Relaxed surfaces of Ho4RhTl (F-43m)

Miller indices refer to the conventional cell with roughly a = 13.5 Å. A slab's termination, or an adsorbate's site, needn't be the most stable one. Unless it was free, the lattice is the bulk crystal's, which may come from another functional.

A (111) slab (32 Ho, 8 Rh and 8 Tl atoms), relaxed in r2SCAN with the first 20 atoms held:
48
Lattice="9.5624 0 0 -4.7812 8.2813 0 0 0 29.3103" pbc="T T F"
Ho 0 3.441 11.871
Ho -1.801 6.561 11.871
Ho 1.801 6.561 11.871
Tl 1.648 0.952 13.632
Tl 7.914 0.952 13.632
Tl 4.781 6.378 13.632
Rh 0 5.521 13.742
Ho 4.781 0.667 13.833
Ho 2.969 3.807 13.833
Ho 6.594 3.807 13.833
Ho 0 3.318 15.478
Ho -1.907 6.622 15.478
Ho 1.907 6.622 15.478
Tl 0 0 16.323
Ho 2.98 1.721 16.738
Ho 6.582 1.721 16.738
Ho 4.781 4.84 16.738
Rh -2.053 4.335 17.095
Rh 2.053 4.335 17.095
Rh 0 7.892 17.095
Ho 1.864 1.076 7.741
Ho 7.698 1.076 7.741
Ho 4.781 6.129 7.741
Tl 4.781 2.76 8.302
Ho -1.851 4.452 8.967
Ho 1.851 4.452 8.967
Ho 0 7.658 8.967
Rh 0 2.368 9.258
Rh -2.73 7.097 9.258
Rh 2.73 7.097 9.258
Ho 0 0 10.755
Ho 2.989 1.726 10.843
Ho 6.574 1.726 10.843
Ho 4.781 4.83 10.843
Ho 0 5.521 18.511
Ho 0 2.072 18.824
Ho -2.987 7.245 18.824
Ho 2.987 7.245 18.824
Ho 4.781 0.678 19.625
Ho 2.978 3.802 19.625
Ho 6.585 3.802 19.625
Rh 4.781 2.76 21.408
Tl 0 3.645 21.486
Tl -1.625 6.459 21.486
Tl 1.625 6.459 21.486
Ho 2.166 1.251 21.689
Ho 7.396 1.251 21.689
Ho 4.781 5.78 21.689

A (331) slab (64 Ho, 16 Rh and 16 Tl atoms), relaxed in r2SCAN with the first 39 atoms held:
96
Lattice="9.5624 0 0 4.7812 20.8408 0 0 0 27.6439" pbc="T T F"
Tl 3.133 4.425 11.736
Tl 6.429 4.425 11.736
Ho 9.562 4.086 11.816
Ho 9.562 12.287 11.843
Ho 7.761 17.137 11.802
Ho 11.363 17.137 11.802
Ho 2.98 10.285 12.205
Ho 6.582 10.285 12.205
Ho 1.907 1.313 12.47
Ho 7.655 1.313 12.47
Ho 6.594 13.844 12.566
Ho 12.531 13.844 12.566
Ho 1.813 6.997 12.992
Ho 7.75 6.997 12.992
Ho 9.562 20.029 12.97
Rh 6.834 19.428 13.112
Rh 12.29 19.428 13.112
Rh 4.781 8.62 13.55
Ho 4.781 16.755 13.742
Tl 9.562 9.456 13.769
Tl 4.781 2.534 13.875
Ho 9.562 15.071 14.139
Ho 4.781 5.928 14.334
Rh 9.562 1.884 14.444
Tl 7.914 12.103 14.838
Tl 11.211 12.103 14.838
Ho 1.801 3.974 14.904
Ho 7.761 3.974 14.904
Ho 4.781 11.764 14.918
Ho 4.781 19.966 14.945
Ho 7.761 17.963 15.308
Ho 11.363 17.963 15.308
Ho 2.874 8.991 15.572
Ho 6.689 8.991 15.572
Ho 2.969 0.681 15.668
Ho 6.594 0.681 15.668
Ho 9.562 6.867 16.073
Ho 6.594 14.675 16.095
Ho 12.531 14.675 16.095
Tl 9.562 8.407 7.649
Ho 4.781 20.205 8.09
Ho 9.562 11.544 8.284
Rh 4.781 7.151 8.479
Ho 2.952 9.471 8.743
Ho 6.611 9.471 8.743
Ho 9.562 17.299 8.701
Tl 6.417 17.507 8.674
Tl 12.708 17.507 8.674
Ho 4.781 4.569 8.838
Ho 1.846 2.637 9.258
Ho 7.717 2.637 9.258
Ho 1.878 6.301 9.331
Ho 7.685 6.301 9.331
Ho 7.674 14.543 9.384
Ho 11.45 14.543 9.384
Ho 4.781 12.37 9.913
Rh 7.483 11.781 10.009
Rh 11.641 11.781 10.009
Ho 7.712 20.109 9.979
Ho 11.413 20.109 9.979
Rh 9.562 0.96 10.253
Tl 4.781 1.748 10.516
Ho 9.562 9 10.602
Tl 4.781 15.647 10.737
Ho 4.781 7.386 11.066
Rh 9.562 15.044 11.294
Ho 4.781 19.094 11.27
Rh 2.644 6.313 16.362
Rh 6.919 6.313 16.362
Rh 9.562 16.354 16.749
Ho 4.781 3.307 17.04
Tl 4.781 17.174 16.987
Ho 9.562 1.829 17.175
Tl 9.562 10.177 17.205
Ho 9.562 13.558 17.254
Rh 4.781 9.566 17.615
Ho 4.781 6.657 17.898
Ho 9.562 19.608 17.872
Ho 2.938 11.61 17.973
Ho 6.624 11.61 17.973
Tl 6.415 19.748 18.001
Tl 12.709 19.748 18.001
Ho 1.765 4.683 18.411
Ho 7.797 4.683 18.411
Ho 1.98 8.241 18.632
Ho 7.583 8.241 18.632
Ho 7.68 16.777 18.665
Ho 11.445 16.777 18.665
Rh 7.419 14.109 18.892
Rh 11.706 14.109 18.892
Ho 4.781 14.575 19.173
Ho 2.556 1.575 19.337
Ho 7.007 1.575 19.337
Rh 9.562 2.854 19.577
Tl 4.781 4.008 19.907
Ho 9.562 14.027 20.492

A (311) slab (48 Ho, 12 Rh and 12 Tl atoms), relaxed in r2SCAN with the first 30 atoms held:
72
Lattice="9.5624 0 0 -4.7812 15.8574 0 0 0 27.4146" pbc="T T F"
Rh 4.781 9.684 11.59
Ho 0 12.626 11.747
Ho -2.98 14.603 11.776
Ho 2.98 14.603 11.776
Tl 3.133 1.939 11.993
Tl 6.429 1.939 11.993
Ho 0 1.79 12.308
Ho 4.781 4.907 12.434
Ho 0 6.852 12.782
Rh 2.728 6.589 13.341
Rh 6.834 6.589 13.341
Ho -1.813 9.893 13.293
Ho 1.813 9.893 13.293
Ho 4.781 11.888 13.312
Tl 0 15.311 13.398
Rh 4.781 14.619 13.916
Ho 4.781 8.358 14.061
Ho 1.801 4.137 14.318
Ho 7.761 4.137 14.318
Tl 4.781 2.435 14.804
Ho -1.813 13.172 14.839
Ho 1.813 13.172 14.839
Ho 1.907 0.575 14.885
Ho 7.655 0.575 14.885
Rh 0 2.476 15.667
Ho 4.781 5.418 15.825
Ho -1.801 7.395 15.854
Ho 1.801 7.395 15.854
Tl -3.133 10.588 16.07
Tl 3.133 10.588 16.07
Ho 0 3.679 7.941
Ho 2.882 6.117 7.871
Ho 6.68 6.117 7.871
Tl -1.582 9.286 8.013
Tl 1.582 9.286 8.013
Ho 0 12.26 8.332
Ho 4.781 9.128 8.391
Ho 4.781 13.782 8.706
Ho 1.762 0.957 9.109
Ho 7.8 0.957 9.109
Tl 0 6.617 9.242
Ho 4.781 3.237 9.31
Rh -2.037 13.919 9.367
Rh 2.037 13.919 9.367
Rh 4.781 5.934 9.714
Ho 0 15.549 10.106
Ho -2.927 11.375 10.317
Ho 2.927 11.375 10.317
Ho 1.818 4.458 10.733
Ho 7.745 4.458 10.733
Ho 2.866 7.755 10.841
Ho 6.696 7.755 10.841
Tl 0 9.678 10.754
Ho 0 10.538 16.399
Ho 4.781 13.555 16.464
Ho 0 15.458 16.791
Ho 0 4.623 17.196
Rh -2.608 15.213 17.264
Rh 2.608 15.213 17.264
Ho 2.89 2.617 17.394
Ho 6.672 2.617 17.394
Tl 4.781 7.936 17.743
Ho 0 0.851 18.01
Rh 0 7.321 18.129
Ho -1.981 12.789 18.426
Ho 1.981 12.789 18.426
Ho 2.541 5.861 18.822
Ho 7.022 5.861 18.822
Ho -1.959 9.247 18.877
Ho 1.959 9.247 18.877
Tl 4.781 11.065 18.95
Rh 0 11.081 19.064

A (100) slab (32 Ho, 8 Rh and 8 Tl atoms), relaxed in r2SCAN with the first 17 atoms held:
48
Lattice="9.5624 0 0 0 9.5624 0 0 0 28.0997" pbc="T T F"
Ho 2.969 2.969 12.216
Ho 6.594 2.969 12.216
Ho 2.969 6.594 12.216
Ho 6.594 6.594 12.216
Ho 4.781 0 13.05
Ho 0 1.907 13.565
Ho 0 7.655 13.565
Rh 2.053 0 13.668
Rh 7.509 0 13.668
Tl 1.648 4.781 14.432
Tl 7.914 4.781 14.432
Ho 4.781 4.781 14.78
Ho 2.98 1.801 15.597
Ho 6.582 1.801 15.597
Ho 2.98 7.761 15.597
Ho 6.582 7.761 15.597
Ho 0 0 16.414
Tl 3.278 0 7.713
Tl 6.284 0 7.713
Ho 0 0 8.181
Ho 1.828 2.907 8.896
Ho 7.734 2.907 8.896
Ho 1.828 6.655 8.896
Ho 7.734 6.655 8.896
Ho 4.781 4.781 9.79
Tl 4.781 1.675 9.996
Tl 4.781 7.887 9.996
Rh 0 2.051 10.634
Rh 0 7.512 10.634
Ho 1.935 0 10.906
Ho 7.628 0 10.906
Ho 0 4.781 11.381
Tl 0 3.124 16.79
Tl 0 6.438 16.79
Rh 4.781 2.686 17.591
Ho 2.879 4.781 17.564
Ho 6.684 4.781 17.564
Rh 4.781 6.876 17.591
Ho 4.781 0 18.141
Ho 1.867 1.879 19.028
Ho 7.695 1.879 19.028
Ho 1.867 7.683 19.028
Ho 7.695 7.683 19.028
Ho 0 4.781 19.818
Rh 2.623 4.781 20.167
Rh 6.94 4.781 20.167
Ho 4.781 3.081 20.291
Ho 4.781 6.481 20.291
